Relaxed structures from a DFT study of an O vacancy near the interface of amorphous Al2O3 on β-Ga2O3(-201)

They can include metastable forms and reference structures, such as a clean host or a free molecule. Learned potentials proposed many of the starting structures, and made any amorphous part.

A periodic cell (Al48Ga60O161, charge -1, net moment 1 μB), relaxed in r2SCAN:
269
Lattice="10.5862 0 0 0.3246 10.5813 0 0 0 25.3893" pbc="T T T"
Al 0.459 9.912 0.05
Ga 5.969 8.671 0.129
Ga 3.684 6.644 0.228
Ga 7.824 0.131 0.41
Ga 9.886 2.222 0.372
Ga 1.695 4.221 0.448
O 3.385 4.844 0.814
O 5.455 6.929 0.778
O 7.608 9.062 1.028
O 0.992 2.655 1.078
O 0.405 5.494 1.076
O 4.765 9.947 1.093
O 9.587 0.45 1.177
O 3.896 1.907 1.241
O 6.211 4.01 1.17
O 8.395 6.117 1.165
O 6.675 1.426 1.271
O 2.61 7.69 1.273
O 10.486 8.475 1.297
O 1.838 10.428 1.323
O 8.789 3.384 1.355
Ga 6.474 5.862 2.016
Ga 4.359 3.747 2.079
Ga 1.039 7.187 2.244
Ga 8.701 8.008 2.179
Ga 3.208 9.275 2.162
Ga 2.044 1.608 2.281
Ga 5.071 0.787 2.416
Ga 7.317 2.862 2.513
Ga 9.408 4.892 2.493
Ga 10.836 10.155 2.665
O 4.947 5.299 3.122
O 7.128 7.347 3.148
O 2.773 3.211 3.161
O 3.321 0.378 3.291
O 5.524 2.511 3.333
O 9.903 6.695 3.25
O 7.68 4.619 3.358
O 2.072 6.024 3.419
O 4.289 8.181 3.407
O 1.485 8.829 3.396
O 0.615 1.098 3.52
O 9.258 9.436 3.453
O 6.462 10.251 3.503
O 8.396 1.771 3.632
O 10.509 3.859 3.595
Ga 3.789 6.482 3.949
Ga 5.995 8.525 4.005
Ga 7.807 0.12 4.14
Ga 1.632 4.346 4.051
Ga 10.051 2.232 4.538
Ga 3.202 0.51 5.144
Ga 9.755 6.887 5.112
Ga 5.373 2.642 5.182
Ga 7.571 4.756 5.203
Ga 1.389 8.941 5.234
O 4.897 0.954 5.719
O 9.278 5.205 5.726
O 0.848 7.274 5.741
O 3.067 9.429 5.747
O 7.079 3.066 5.752
O 4.232 3.845 5.931
O 1.493 4.499 5.933
O 6.419 5.951 5.939
O 3.669 6.606 5.863
O 8.602 8.047 5.938
O 5.86 8.704 5.895
O 7.674 0.259 5.995
O 2.09 1.72 5.956
O 10.787 10.142 5.969
Ga 0.494 1.145 6.915
Ga 4.862 5.38 6.938
Ga 4.101 8.346 6.938
Ga 8.017 2.001 7.045
Ga 2.688 3.263 6.954
Ga 10.319 4.222 7.003
Ga 1.922 6.249 6.951
Ga 7.054 7.479 6.954
Ga 9.223 9.579 6.963
Ga 6.236 10.457 6.967
O 0.869 2.904 7.942
O 8.745 3.558 7.931
O 9.316 0.83 7.952
O 6.51 1.421 8.035
O 3.111 5.021 7.981
O 0.372 5.688 8.03
O 5.286 7.117 7.972
O 2.531 7.789 7.961
O 7.46 9.226 7.985
O 4.703 9.885 7.984
O 1.519 0.088 8.191
O 3.7 2.201 8.209
O 5.906 4.306 8.203
O 8.099 6.412 8.207
O 10.261 8.546 8.219
Ga 3.221 0.508 8.75
Ga 5.377 2.651 8.801
Ga 7.592 4.747 8.793
Ga 9.777 6.872 8.802
Ga 1.38 8.979 8.761
Ga 9.195 0.925 9.833
Ga 0.778 3.05 9.826
Ga 5.172 7.256 9.839
Ga 7.344 9.372 9.848
Ga 2.974 5.16 9.851
O 0.303 1.366 10.393
O 2.476 3.472 10.394
O 4.67 5.587 10.435
O 6.864 7.689 10.424
O 9.04 9.826 10.404
O 3.112 0.643 10.619
O 8.032 2.125 10.611
O 10.206 4.248 10.611
O 4.006 8.442 10.62
O 1.254 9.103 10.629
O 6.183 10.578 10.614
O 5.282 2.779 10.663
O 7.472 4.895 10.665
O 1.824 6.346 10.667
O 9.664 7.005 10.668
Ga 1.35 0.286 11.617
Ga 6.478 1.533 11.637
Ga 8.663 3.663 11.648
Ga 4.637 9.989 11.618
Ga 3.522 2.416 11.658
Ga 5.693 4.535 11.707
Ga 0.256 5.771 11.677
Ga 7.888 6.64 11.709
Ga 2.453 7.88 11.656
Ga 10.083 8.749 11.661
O 1.98 1.811 12.642
O 10.706 10.296 12.632
O 4.725 1.177 12.714
O 6.928 3.301 12.735
O 4.12 3.96 12.672
O 6.325 6.069 12.713
O 8.527 8.186 12.67
O 2.872 9.618 12.667
O 7.513 0.461 12.839
O 9.706 2.592 12.832
O 9.117 5.422 12.772
O 0.683 7.547 12.786
O 5.675 8.921 12.84
O 1.289 4.688 12.855
O 3.456 6.856 12.956
Ga 9.214 0.91 13.345
Ga 0.817 3.007 13.388
Ga 7.361 9.363 13.411
Ga 2.96 5.159 13.454
Ga 5.157 7.277 13.464
Al 2.79 9.74 14.433
Al 4.664 1.217 14.513
Al 6.884 3.385 14.529
Al 9.138 5.5 14.592
Al 0.561 7.649 14.594
O 4.446 10.16 14.948
O 6.292 1.766 15.003
O 8.541 3.88 15.079
O 0.187 5.982 15.119
O 1.294 0.251 15.151
O 9.084 0.991 15.187
O 0.735 2.922 15.221
O 5.665 4.534 15.212
O 2.163 8.243 15.161
O 2.877 5.055 15.268
O 8.014 6.682 15.32
O 5.333 7.379 15.317
O 7.262 9.5 15.258
O 3.523 2.314 15.36
O 9.987 8.761 15.401
Al 6.432 6.074 15.919
Al 1.855 1.722 16.012
Al 7.305 0.679 16.113
Al 4.061 3.903 16.097
Al 9.64 2.737 16.211
Al 5.561 9.061 16.165
Al 10.501 10.362 16.171
Al 1.358 5.163 16.444
Al 8.461 8.299 16.425
Al 2.34 8.317 16.964
O 5.644 0.134 17.066
O 0.107 1.381 17.128
O 7.973 2.258 17.071
O 10.479 4.181 17.187
O 8.724 10.206 17.235
O 1.508 6.788 17.347
O 6.751 8.087 17.34
O 3.949 9.053 17.263
O 2.648 4.175 17.434
O 6.927 5.252 17.397
O 1.038 9.462 17.456
O 2.604 1.041 17.552
O 5.093 3.513 17.666
O 9.313 7.193 17.705
Al 4.092 0.146 17.921
Al 6.973 3.405 18.092
Al 1.074 0.432 18.291
Al 8.21 5.945 18.362
Al 3.81 4.111 18.726
Al 0.331 7.422 18.692
Al 7.798 0.541 18.817
Al 10.221 4.104 18.921
O 8.466 4.255 18.984
Al 6.629 8.274 19.114
O 6.625 1.914 19.173
O 10.712 5.744 19.558
O 2.105 7.902 19.629
O 4.369 0.442 19.672
O 4.178 5.558 19.661
O 7.484 6.808 19.722
O 4.925 8.339 19.712
O 7.549 9.635 19.706
O 9.152 0.689 19.884
O 0.47 2.872 19.86
O 10.3 8.583 19.925
O 1.173 0.169 19.96
O 3.49 2.936 20.007
Al 3.612 7.172 20.116
Al 5.219 2.064 20.29
Al 1.942 3.063 20.829
Al 4.415 9.71 20.802
Al 10.531 1.271 20.91
Al 1.231 9.098 20.859
Al 9.057 9.605 20.873
O 5.822 3.716 20.977
Al 5.034 5.293 21.345
Al 0.332 5.817 21.309
Al 7.991 6.494 21.396
O 1.671 4.655 21.675
O 9.244 5.235 21.828
O 4.093 6.857 21.8
O 2.918 9.422 21.775
O 8.646 8.03 21.931
O 10.603 10.235 21.92
O 5.399 1.473 21.985
O 1.575 1.817 21.962
O 0.906 7.323 22.005
O 6.411 6.236 22.075
O 5.555 9.313 22.081
O 9.502 2.205 22.234
O 8.148 10.557 22.31
Al 6.167 0.066 22.752
Al 5.623 3.132 22.782
O 4.298 4.403 22.773
Al 5.487 7.64 22.83
Al 8.904 3.733 22.901
Al 9.263 0.643 23.226
Al 2.655 4.749 23.181
O 7.209 3.703 23.501
Al 3.104 9.405 23.569
Al 1.739 1.708 23.69
Al 0.981 7.361 23.742
Al 8.63 8.271 23.687
O 6.918 7.953 23.992
O 3.064 0.526 24.104
O 2.073 3.393 24.154
O 2.198 6.126 24.212
O 9.868 7.023 24.243
O 4.274 8.157 24.184
O 1.527 8.944 24.266
O 0.24 1.01 24.362
O 5.299 2.412 24.422
O 9.78 4.151 24.39
O 9.414 9.712 24.398
O 6.211 10.492 24.505
O 8.27 1.652 24.667
Al 4.499 0.969 25.154
Al 6.85 2.881 25.176
Al 9.588 5.637 25.308

A periodic cell (Al48Ga60O161), relaxed in r2SCAN:
269
Lattice="10.5862 0 0 0.3246 10.5813 0 0 0 25.3893" pbc="T T T"
Ga 5.97 8.673 0.132
Al 0.458 9.919 0.05
Ga 3.683 6.651 0.226
Ga 7.824 0.133 0.415
Ga 9.886 2.231 0.374
Ga 1.693 4.229 0.443
O 3.38 4.852 0.83
O 5.452 6.934 0.794
O 7.603 9.068 1.044
O 0.991 2.668 1.092
O 0.401 5.501 1.09
O 4.764 9.947 1.108
O 9.587 0.455 1.187
O 3.894 1.911 1.25
O 6.211 4.012 1.179
O 8.392 6.124 1.179
O 6.674 1.423 1.289
O 2.614 7.689 1.29
O 10.485 8.478 1.312
O 1.839 10.432 1.334
O 8.796 3.387 1.377
Ga 6.474 5.866 2.022
Ga 4.357 3.751 2.083
Ga 1.038 7.187 2.245
Ga 8.7 8.012 2.183
Ga 3.209 9.28 2.165
Ga 2.046 1.613 2.281
Ga 5.075 0.789 2.416
Ga 7.316 2.865 2.515
Ga 9.409 4.895 2.498
Ga 10.837 10.156 2.666
O 4.948 5.301 3.138
O 2.778 3.211 3.181
O 7.129 7.35 3.166
O 3.322 0.382 3.299
O 5.523 2.516 3.343
O 9.901 6.697 3.263
O 7.679 4.624 3.368
O 2.068 6.028 3.436
O 4.287 8.187 3.426
O 1.484 8.831 3.405
O 0.618 1.099 3.534
O 9.26 9.437 3.467
O 6.459 10.258 3.522
O 10.505 3.867 3.617
O 8.391 1.781 3.653
Ga 3.786 6.487 3.946
Ga 5.995 8.532 4.005
Ga 7.808 0.124 4.14
Ga 1.633 4.347 4.052
Ga 10.05 2.235 4.533
Ga 3.202 0.514 5.145
Ga 9.757 6.891 5.117
Ga 5.373 2.644 5.185
Ga 7.573 4.758 5.207
Ga 1.389 8.947 5.236
O 4.894 0.96 5.73
O 9.276 5.212 5.737
O 7.075 3.072 5.764
O 0.848 7.28 5.751
O 3.065 9.435 5.757
O 4.236 3.846 5.944
O 1.498 4.503 5.939
O 3.673 6.608 5.867
O 8.605 8.047 5.949
O 5.862 8.704 5.9
O 7.674 0.259 6
O 2.09 1.724 5.963
O 6.423 5.95 5.952
O 10.787 10.146 5.978
Ga 0.497 1.146 6.922
Ga 4.863 5.383 6.942
Ga 1.924 6.25 6.949
Ga 4.103 8.348 6.935
Ga 8.021 2.003 7.043
Ga 2.69 3.265 6.958
Ga 10.321 4.221 7.001
Ga 7.055 7.481 6.958
Ga 9.223 9.582 6.967
Ga 6.238 10.46 6.965
O 0.872 2.909 7.946
O 8.746 3.561 7.934
O 9.315 0.832 7.956
O 6.513 1.424 8.035
O 3.112 5.027 7.985
O 0.372 5.689 8.029
O 5.285 7.121 7.975
O 2.533 7.79 7.961
O 7.46 9.228 7.988
O 4.706 9.886 7.984
O 1.524 0.086 8.191
O 3.704 2.202 8.209
O 5.908 4.308 8.205
O 8.1 6.413 8.209
O 10.264 8.545 8.217
Ga 3.225 0.51 8.747
Ga 5.38 2.652 8.799
Ga 7.594 4.749 8.791
Ga 9.779 6.873 8.798
Ga 1.382 8.98 8.757
Ga 9.195 0.929 9.837
Ga 0.778 3.054 9.83
Ga 5.172 7.26 9.841
Ga 2.975 5.163 9.854
Ga 7.345 9.376 9.851
O 0.306 1.367 10.381
O 2.479 3.475 10.383
O 4.672 5.59 10.423
O 6.866 7.692 10.411
O 9.042 9.827 10.392
O 5.858 0.002 10.605
O 3.115 0.645 10.611
O 8.03 2.131 10.602
O 10.205 4.254 10.602
O 4.006 8.447 10.61
O 1.256 9.104 10.619
O 5.284 2.781 10.655
O 7.474 4.898 10.656
O 1.824 6.352 10.656
O 9.667 7.008 10.658
Ga 1.351 0.29 11.613
Ga 6.479 1.538 11.638
Ga 8.663 3.668 11.648
Ga 4.638 9.993 11.618
Ga 3.523 2.42 11.654
Ga 5.694 4.539 11.703
Ga 0.257 5.776 11.675
Ga 7.888 6.645 11.703
Ga 2.453 7.885 11.655
Ga 10.084 8.752 11.656
O 1.978 1.82 12.624
O 10.704 10.302 12.614
O 4.726 1.18 12.704
O 6.928 3.306 12.725
O 4.118 3.968 12.655
O 6.322 6.077 12.693
O 8.524 8.193 12.653
O 2.873 9.621 12.658
O 7.52 0.459 12.823
O 9.712 2.59 12.815
O 1.294 4.688 12.839
O 9.117 5.427 12.759
O 0.684 7.551 12.776
O 5.681 8.921 12.824
O 3.461 6.856 12.941
Ga 9.216 0.913 13.345
Ga 0.818 3.011 13.386
Ga 7.363 9.367 13.413
Ga 2.96 5.163 13.453
Ga 5.158 7.282 13.462
Al 2.79 9.743 14.43
Al 4.664 1.219 14.511
Al 6.886 3.389 14.528
Al 9.139 5.506 14.588
Al 0.562 7.654 14.594
O 4.449 10.159 14.931
O 6.295 1.767 14.986
O 1.295 0.26 15.137
O 8.547 3.884 15.06
O 0.189 5.984 15.105
O 9.085 0.992 15.18
O 0.736 2.928 15.213
O 5.667 4.54 15.201
O 2.164 8.247 15.153
O 3.523 2.318 15.349
O 2.878 5.058 15.261
O 8.013 6.688 15.306
O 5.335 7.383 15.307
O 7.263 9.503 15.252
O 9.986 8.767 15.393
Al 6.435 6.08 15.918
Al 1.854 1.726 16.009
Al 7.302 0.688 16.115
Al 4.063 3.905 16.096
Al 9.64 2.746 16.208
Al 5.56 9.065 16.163
Al 10.5 10.367 16.171
Al 1.359 5.167 16.444
Al 8.46 8.303 16.426
O 7.968 2.274 17.049
Al 2.339 8.322 16.962
O 5.639 0.142 17.054
O 0.108 1.388 17.12
O 10.479 4.185 17.182
O 8.72 10.214 17.234
O 1.504 6.793 17.34
O 6.748 8.089 17.335
O 3.949 9.058 17.255
O 2.651 4.18 17.427
O 6.933 5.255 17.389
O 1.039 9.472 17.448
O 2.604 1.046 17.547
O 5.095 3.519 17.659
O 9.312 7.196 17.701
Al 4.092 0.15 17.921
Al 6.974 3.407 18.087
Al 1.074 0.439 18.29
Al 8.213 5.944 18.362
Al 3.811 4.113 18.724
Al 0.33 7.42 18.694
Al 7.794 0.533 18.826
Al 10.221 4.102 18.918
O 8.466 4.253 18.98
Al 6.626 8.268 19.114
O 6.626 1.912 19.165
O 10.709 5.744 19.557
O 2.103 7.902 19.626
O 4.371 0.441 19.671
O 4.177 5.558 19.663
O 7.484 6.804 19.721
O 4.922 8.338 19.714
O 7.545 9.629 19.709
O 9.147 0.687 19.891
O 0.47 2.869 19.858
O 10.299 8.582 19.926
O 1.169 0.17 19.958
O 3.491 2.936 20.003
Al 3.609 7.171 20.118
Al 5.221 2.064 20.289
Al 1.943 3.061 20.826
Al 4.413 9.71 20.803
Al 10.529 1.271 20.911
Al 1.231 9.1 20.856
Al 9.056 9.601 20.877
O 5.822 3.715 20.978
Al 5.033 5.292 21.345
Al 0.331 5.815 21.308
Al 7.99 6.491 21.397
O 1.67 4.653 21.674
O 9.245 5.234 21.834
O 4.089 6.856 21.804
O 2.914 9.422 21.776
O 8.645 8.028 21.933
O 10.602 10.235 21.925
O 5.401 1.472 21.987
O 1.574 1.817 21.962
O 0.906 7.319 22.008
O 6.41 6.236 22.077
O 5.546 9.313 22.091
O 9.501 2.205 22.243
O 8.146 10.55 22.321
Al 6.163 0.065 22.758
Al 5.621 3.133 22.78
O 4.297 4.403 22.776
Al 5.485 7.637 22.832
Al 8.904 3.735 22.906
Al 9.263 0.642 23.227
Al 2.653 4.75 23.178
O 7.207 3.705 23.506
Al 3.103 9.403 23.569
Al 1.737 1.709 23.689
Al 0.978 7.361 23.744
Al 8.627 8.276 23.686
O 6.917 7.954 24
O 3.06 0.525 24.11
O 2.071 3.395 24.157
O 2.193 6.122 24.224
O 4.269 8.15 24.195
O 9.866 7.029 24.252
O 1.526 8.942 24.275
O 0.24 1.014 24.371
O 5.294 2.415 24.426
O 9.775 4.15 24.406
O 9.411 9.716 24.41
O 6.206 10.493 24.515
O 8.266 1.659 24.683
Al 4.493 0.974 25.154
Al 6.845 2.886 25.172
Al 9.584 5.644 25.314

A periodic cell (Al48Ga60O161, charge +2), relaxed in r2SCAN:
269
Lattice="10.5862 0 0 0.3246 10.5813 0 0 0 25.3893" pbc="T T T"
Al 0.489 9.948 0.028
Ga 9.89 2.356 0.11
Ga 5.997 8.681 0.117
Ga 3.696 6.657 0.193
Ga 7.871 0.161 0.45
Ga 1.712 4.232 0.487
O 3.405 4.843 0.835
O 5.465 6.941 0.792
O 0.411 5.522 1.083
O 7.627 9.092 1.052
O 4.789 9.937 1.125
O 9.624 0.524 1.215
O 3.883 1.895 1.247
O 0.926 2.68 1.159
O 6.284 4.002 1.151
O 8.403 6.085 1.186
O 6.65 1.426 1.281
O 2.639 7.662 1.308
O 10.508 8.503 1.34
O 1.895 10.398 1.293
O 8.978 3.269 1.584
Ga 6.466 5.898 2.023
Ga 4.322 3.759 2.124
Ga 2.155 1.544 2.202
Ga 8.705 8.083 2.226
Ga 3.258 9.241 2.169
Ga 1.073 7.167 2.254
Ga 5.107 0.76 2.423
Ga 7.22 2.91 2.502
Ga 9.376 5.05 2.549
Ga 0.316 10.059 2.628
Ga 9.999 2.31 2.932
O 4.957 5.299 3.127
O 2.751 3.193 3.173
O 7.149 7.37 3.16
O 3.349 0.362 3.314
O 5.484 2.528 3.343
O 9.91 6.766 3.29
O 0.653 1.088 3.416
O 7.666 4.647 3.378
O 4.32 8.175 3.439
O 1.534 8.817 3.433
O 2.076 6.001 3.458
O 9.299 9.479 3.489
O 6.506 10.27 3.549
O 8.34 1.826 3.632
O 10.49 3.959 3.611
Ga 3.794 6.482 3.957
Ga 6.02 8.545 4.025
Ga 1.634 4.318 4.097
Ga 7.856 0.16 4.18
Ga 3.19 0.526 5.163
Ga 5.374 2.641 5.202
Ga 7.597 4.737 5.232
Ga 9.775 6.904 5.16
Ga 1.396 8.969 5.269
O 4.886 0.96 5.741
O 9.312 5.199 5.738
O 7.094 3.041 5.759
O 0.868 7.296 5.773
O 3.076 9.444 5.785
O 4.221 3.84 5.935
O 3.686 6.6 5.87
O 5.881 8.706 5.91
O 7.696 0.3 6.028
O 2.021 1.709 5.979
O 1.469 4.492 5.968
O 6.444 5.941 5.955
O 8.62 8.072 5.954
O 10.815 10.217 6.001
Ga 2.681 3.256 6.972
Ga 4.876 5.377 6.951
Ga 1.959 6.256 6.961
Ga 7.069 7.48 6.975
Ga 4.124 8.342 6.95
Ga 9.24 9.602 6.989
Ga 6.243 10.444 6.973
Ga 0.624 1.026 7.11
Ga 7.935 2.005 7.132
Ga 10.334 4.327 7.097
O 9.352 0.893 7.939
O 0.814 2.883 7.925
O 8.741 3.578 7.877
O 3.115 5.003 7.986
O 5.306 7.108 7.976
O 2.575 7.764 7.979
O 7.49 9.238 7.992
O 4.745 9.858 8.002
O 6.466 1.406 8.078
O 0.407 5.747 8.079
O 3.692 2.171 8.2
O 5.927 4.282 8.181
O 8.136 6.4 8.188
O 10.306 8.563 8.212
O 1.615 0.003 8.281
Ga 3.308 0.474 8.822
Ga 5.344 2.667 8.829
Ga 7.591 4.759 8.806
Ga 9.775 6.918 8.835
Ga 1.427 8.904 8.832
Ga 9.201 0.933 9.867
Ga 0.775 3.05 9.859
Ga 2.97 5.168 9.87
Ga 5.168 7.268 9.857
Ga 7.341 9.385 9.869
O 0.327 1.347 10.359
O 2.483 3.464 10.359
O 4.679 5.583 10.403
O 6.876 7.687 10.393
O 9.054 9.823 10.371
O 5.847 0.008 10.607
O 8.023 2.145 10.577
O 10.193 4.263 10.578
O 3.996 8.459 10.61
O 3.13 0.649 10.651
O 5.273 2.786 10.668
O 7.471 4.901 10.652
O 1.819 6.363 10.654
O 9.664 7.019 10.675
O 1.254 9.091 10.659
Ga 1.353 0.289 11.646
Ga 6.475 1.543 11.651
Ga 3.519 2.422 11.682
Ga 8.657 3.677 11.657
Ga 5.684 4.544 11.716
Ga 0.253 5.782 11.688
Ga 7.882 6.652 11.718
Ga 2.454 7.882 11.691
Ga 10.082 8.756 11.687
Ga 4.641 9.993 11.658
O 1.966 1.829 12.626
O 10.696 10.313 12.616
O 4.729 1.181 12.719
O 6.925 3.304 12.721
O 4.107 3.977 12.651
O 6.317 6.08 12.686
O 8.517 8.2 12.653
O 2.874 9.62 12.677
O 7.527 0.456 12.808
O 9.716 2.585 12.792
O 1.295 4.682 12.824
O 9.113 5.422 12.755
O 0.681 7.543 12.791
O 5.69 8.909 12.823
O 3.468 6.847 12.94
Ga 9.212 0.921 13.36
Ga 0.808 3.018 13.401
Ga 7.362 9.372 13.426
Ga 2.951 5.163 13.467
Ga 5.159 7.278 13.478
Al 4.666 1.212 14.529
Al 6.881 3.384 14.533
Al 2.79 9.736 14.454
Al 9.133 5.497 14.595
Al 0.56 7.642 14.613
O 4.453 10.149 14.937
O 6.298 1.76 14.987
O 1.29 0.258 15.139
O 8.544 3.871 15.053
O 0.185 5.969 15.105
O 9.081 0.99 15.187
O 0.729 2.929 15.22
O 5.66 4.535 15.196
O 2.165 8.235 15.162
O 3.519 2.314 15.346
O 2.871 5.054 15.267
O 8.006 6.681 15.302
O 5.329 7.376 15.314
O 7.262 9.5 15.257
O 9.981 8.759 15.396
Al 6.43 6.072 15.921
Al 1.851 1.726 16.011
Al 7.299 0.682 16.121
Al 4.058 3.899 16.095
Al 9.631 2.737 16.216
Al 5.558 9.056 16.169
Al 10.495 10.358 16.176
Al 1.347 5.152 16.448
Al 8.456 8.295 16.427
Al 2.34 8.305 16.971
O 5.641 0.135 17.058
O 0.105 1.38 17.124
O 7.964 2.265 17.059
O 10.46 4.179 17.186
O 8.718 10.207 17.239
O 1.494 6.779 17.343
O 6.744 8.077 17.333
O 3.948 9.05 17.259
O 2.634 4.161 17.425
O 6.929 5.241 17.387
O 1.038 9.458 17.449
O 2.605 1.04 17.543
O 5.085 3.514 17.658
O 9.301 7.186 17.702
Al 4.09 0.143 17.913
Al 6.963 3.401 18.087
Al 1.081 0.427 18.278
Al 8.202 5.934 18.363
Al 3.798 4.105 18.717
Al 0.316 7.408 18.683
Al 7.777 0.527 18.82
Al 10.2 4.094 18.918
O 8.448 4.247 18.998
Al 6.615 8.257 19.107
O 6.613 1.906 19.165
O 10.689 5.735 19.562
O 2.097 7.898 19.623
O 4.359 0.43 19.666
O 4.158 5.545 19.667
O 7.47 6.794 19.723
O 4.917 8.323 19.717
O 7.53 9.619 19.711
O 9.118 0.674 19.909
O 0.443 2.862 19.866
O 10.295 8.573 19.921
O 1.152 0.168 19.951
O 3.476 2.926 19.995
Al 3.599 7.162 20.114
Al 5.201 2.047 20.27
Al 1.93 3.061 20.808
Al 1.229 9.095 20.833
Al 9.046 9.579 20.848
Al 4.404 9.696 20.79
Al 10.519 1.265 20.884
O 5.794 3.702 20.977
Al 5.011 5.283 21.34
Al 0.317 5.809 21.305
Al 7.973 6.481 21.393
O 1.639 4.636 21.691
O 4.078 6.848 21.807
O 2.903 9.416 21.765
O 1.574 1.816 21.949
O 9.229 5.224 21.864
O 8.649 8.011 21.924
O 10.598 10.228 21.924
O 5.389 1.451 21.976
O 0.901 7.305 22.008
O 6.399 6.215 22.088
O 5.519 9.298 22.1
O 9.481 2.195 22.257
O 8.134 10.5 22.346
Al 6.145 0.045 22.747
Al 5.571 3.114 22.745
O 4.261 4.387 22.772
Al 5.479 7.619 22.823
Al 8.841 3.723 22.868
Al 9.263 0.605 23.18
Al 2.623 4.735 23.184
O 7.156 3.676 23.486
Al 3.106 9.382 23.545
Al 1.764 1.7 23.655
Al 0.981 7.359 23.734
Al 8.629 8.304 23.664
O 6.925 7.958 23.997
O 3.05 0.502 24.108
O 2.024 3.386 24.196
O 2.183 6.109 24.24
O 4.264 8.128 24.203
O 9.865 7.036 24.254
O 1.528 8.94 24.269
O 0.247 1.041 24.353
O 5.218 2.404 24.407
O 9.429 9.738 24.433
O 9.686 4.095 24.459
O 6.192 10.488 24.51
O 8.236 1.687 24.698
Al 4.479 0.942 25.144
Al 6.76 2.855 25.117
Al 9.596 5.665 25.311
